Relaxed structures: F-43m InAs(110) on Fm-3m Rb2PbCl6(110)

3 cells of InAs(110) on 1 of Rb2PbCl6(110), with [1-1-2] along [1-10]; the film is strained by −3.8% and −3.8% in the plane and +3.3% along its normal. The learned potential PET-MAD placed the film on the substrate, for up to three pairs of terminations. DFT then relaxed up to 6 Å on each side of the interface, with the rest of the substrate held and the rest of the film rigid, and the same atoms of each slab alone.

The interface (33 As, 42 Cl, 33 In, 7 Pb and 14 Rb atoms), relaxed in r2SCAN+rVV10:
129
Lattice="7.1708 0 0 0 10.141 0 0 0 64" pbc="T T F"
Cl 5.288 0.001 7.135
Cl 1.875 10.137 7.138
Pb 7.167 -0.001 8.788
Cl 0 2.538 8.892
Cl 7.161 7.599 8.894
Rb 3.583 2.333 9.081
Rb 3.583 7.805 9.078
Cl 1.818 5.074 10.626
Cl 5.345 5.066 10.621
Cl 5.423 0.001 10.68
Cl 1.743 10.139 10.679
Cl 3.578 2.534 12.483
Rb 7.17 2.511 12.462
Pb 3.586 5.071 12.46
Rb 0.001 7.626 12.461
Cl 3.59 7.607 12.482
Cl 1.791 0 14.253
Cl 5.379 0 14.253
Cl 1.794 5.071 14.251
Cl 5.377 5.071 14.251
Pb 0 0 16.044
Cl 0 2.533 16.044
Rb 3.585 2.535 16.044
Cl 0 7.608 16.044
Rb 3.585 7.606 16.044
Cl 1.791 0 17.836
Cl 5.379 0 17.836
Cl 1.794 5.071 17.838
Cl 5.377 5.071 17.838
Rb 0 2.535 19.63
Cl 3.585 2.537 19.63
Pb 3.585 5.071 19.63
Rb 0 7.606 19.63
Cl 3.585 7.604 19.63
Cl 1.791 0 21.424
Cl 5.379 0 21.424
Cl 1.794 5.071 21.421
Cl 5.377 5.071 21.421
Pb 0 0 23.215
Cl 0 2.533 23.215
Rb 3.585 2.535 23.215
Cl 0 7.608 23.215
Rb 3.585 7.606 23.215
Cl 1.791 0 25.007
Cl 5.379 0 25.007
Cl 1.794 5.071 25.009
Cl 5.377 5.071 25.009
Rb 7.141 7.577 26.604
Rb 0.042 2.477 26.754
Pb 3.582 5.074 26.827
Cl 3.561 7.658 26.788
Cl 3.646 2.515 26.903
Cl 1.696 5.076 28.608
Cl 5.397 5.171 28.722
Cl 5.517 0.042 29.042
Cl 1.876 0.236 29.202
Rb 3.443 7.544 30.053
Rb 3.74 2.658 30.343
Pb 0.006 9.8 31.016
Cl 2.354 5.107 32.079
Cl 6.964 2.158 32.175
Cl 4.62 9.225 32.476
Cl 1.616 7.97 33.249
As 3.396 2.103 34.027
As 5.773 5.512 33.965
In 3.317 4.7 34.339
In 0.928 1.659 34.465
In 5.296 7.954 34.531
As 0.475 9.184 34.738
In 4.167 1.518 36.426
In 6.571 4.94 36.387
As 1.946 5.588 36.465
As 6.665 2.311 36.553
As 4.242 9.055 36.637
In 1.819 8.162 36.756
In 3.029 4.848 38.746
As 5.527 5.595 38.739
In 0.659 1.518 38.766
As 3.143 2.25 38.752
In 5.397 8.173 38.804
As 0.653 9.062 38.879
In 4.233 1.449 41.009
As 6.689 2.248 41.009
In 6.623 4.83 41.009
As 1.908 5.629 41.009
In 1.843 8.21 41.009
As 4.298 9.009 41.009
In 0.648 1.449 43.232
As 3.103 2.248 43.232
In 3.038 4.83 43.232
As 5.493 5.629 43.232
In 5.428 8.21 43.232
As 0.713 9.009 43.232
In 4.233 1.449 45.455
As 6.689 2.248 45.454
In 6.623 4.83 45.455
As 1.908 5.629 45.454
In 1.843 8.21 45.455
As 4.298 9.009 45.454
In 0.648 1.449 47.677
As 3.103 2.248 47.677
In 3.038 4.83 47.677
As 5.493 5.629 47.677
In 5.428 8.21 47.677
As 0.713 9.009 47.677
In 4.233 1.449 49.9
As 6.689 2.248 49.9
In 6.623 4.83 49.9
As 1.908 5.629 49.9
In 1.843 8.21 49.9
As 4.298 9.009 49.9
In 0.668 1.432 52.082
As 3.13 2.227 52.147
In 3.058 4.812 52.082
As 5.521 5.607 52.147
In 5.449 8.193 52.082
As 0.74 8.988 52.147
As 6.683 2.243 54.292
As 1.902 5.623 54.292
As 4.293 9.003 54.292
In 4.219 1.449 54.432
In 6.609 4.83 54.432
In 1.829 8.21 54.432
In 1.021 1.175 56.091
In 3.411 4.555 56.091
In 5.801 7.936 56.091
As 3.305 2.095 56.847
As 5.695 5.475 56.847
As 0.914 8.856 56.847

The strained slab of F-43m InAs(110) alone (33 As and 33 In atoms), relaxed in r2SCAN+rVV10:
66
Lattice="7.1708 0 0 0 10.141 0 0 0 35.84" pbc="T T F"
As 3.303 2.098 6.517
As 5.693 5.478 6.517
As 0.913 8.858 6.517
In 1.02 1.176 7.274
In 3.41 4.557 7.274
In 5.8 7.937 7.274
In 4.22 1.444 8.918
In 6.611 4.825 8.918
In 1.83 8.205 8.918
As 6.688 2.236 9.088
As 1.907 5.617 9.088
As 4.297 8.997 9.088
As 3.144 2.214 11.217
As 5.534 5.595 11.217
As 0.753 8.975 11.217
In 0.678 1.422 11.291
In 3.069 4.802 11.291
In 5.459 8.182 11.291
In 4.238 1.441 13.474
As 6.694 2.24 13.473
In 6.629 4.822 13.474
As 1.913 5.621 13.473
In 1.848 8.202 13.474
As 4.303 9.001 13.473
In 0.653 1.441 15.696
As 3.108 2.24 15.696
In 3.043 4.822 15.696
As 5.499 5.621 15.696
In 5.433 8.202 15.696
As 0.718 9.001 15.696
In 4.238 1.441 17.919
As 6.694 2.24 17.919
In 6.629 4.822 17.919
As 1.913 5.621 17.919
In 1.848 8.202 17.919
As 4.303 9.001 17.919
In 0.653 1.441 20.142
As 3.108 2.24 20.141
In 3.043 4.822 20.142
As 5.499 5.621 20.141
In 5.433 8.202 20.142
As 0.718 9.001 20.141
In 4.238 1.441 22.365
As 6.694 2.24 22.364
In 6.629 4.822 22.365
As 1.913 5.621 22.364
In 1.848 8.202 22.365
As 4.303 9.001 22.364
In 0.673 1.424 24.547
In 3.063 4.804 24.547
In 5.454 8.185 24.547
As 3.135 2.219 24.611
As 5.526 5.599 24.611
As 0.745 8.979 24.611
As 6.688 2.235 26.756
As 1.907 5.615 26.756
As 4.298 8.995 26.756
In 4.224 1.441 26.897
In 6.614 4.822 26.897
In 1.834 8.202 26.897
In 1.026 1.167 28.555
In 3.416 4.547 28.555
In 5.806 7.928 28.555
As 3.31 2.087 29.311
As 5.7 5.467 29.311
As 0.919 8.848 29.311
